GeB2Se4 (I422)

GeB2Se4 was derived from PbB2Se4 (I422; itself a constructed crystal) by replacing Pb by Ge.

How was it computed?
VASP relaxed the cell in PBEsol, with PBE PAW potentials (B, Ge_d, Se), a 520 eV cutoff, Gaussian smearing of 0.02 eV. That geometry also served for the hybrid HSE06 (VASP). A copy was also relaxed with the machine-learned potential PET-OMat-S.

Computing times, on virtual CPUs of a shared Intel Xeon server
Method | k-points | One run
PBEsol (VASP) | 5×5×5 | 29 s on 1 CPU
r2SCAN (VASP) | 5×5×5 | 96 s on 1 CPU
HSE06 (VASP) | 3×3×3 | 3.7 min on 1 CPU
PET-OMat-S | n/a | under 1 s on 1 CPU
One run is the wall time to compute the 7-atom cell from scratch, at fixed geometry with those k-points, plus any analysis of its bands, orbitals and charges, which differs between methods.

A machine-learned potential finds that this structure, once disturbed, distorts and gains at least 15 meV per atom.

Where are the atoms?
The crystal is tetragonal (I422). Its primitive cell in extended XYZ format, in Å:
7
Lattice="-3.5048 3.5048 2.7166 3.5048 -3.5048 2.7166 3.5048 3.5048 -2.7166" pbc="T T T"
B 0 3.505 0
B 3.505 0 0
Se 1.099 4.604 1.358
Se 2.406 1.099 1.358
Se -1.099 2.406 1.358
Se 4.604 -1.099 1.358
Ge 0 0 0

Ge has 8 Se at 2.97 Å; B has 4 Se at 2.06 Å.

What is known of its stability?
At 0 K, PBEsol finds it unstable, with imaginary vibration at the zone centre (down to 79i cm⁻¹).

What does the calculation predict?
Property | Method and value
Band gap (eV) | PBEsol gives 1.00, HSE06 gives 1.74
Formation energy (eV/atom) | PBEsol gives −0.078, PET-OMat-S gives −0.062
Volume per atom (Å³) | PBEsol gives 19.07, PET-OMat-S gives 20.28
Harmonic-mean electron mass (m_e) | PBEsol gives 0.200
Harmonic-mean hole mass (m_e) | PBEsol gives 0.36
Mean electronic permittivity | PBEsol gives 13.81

In PBEsol the gap is indirect; the valence edge is mainly Se p; the conduction edge is mainly Ge p.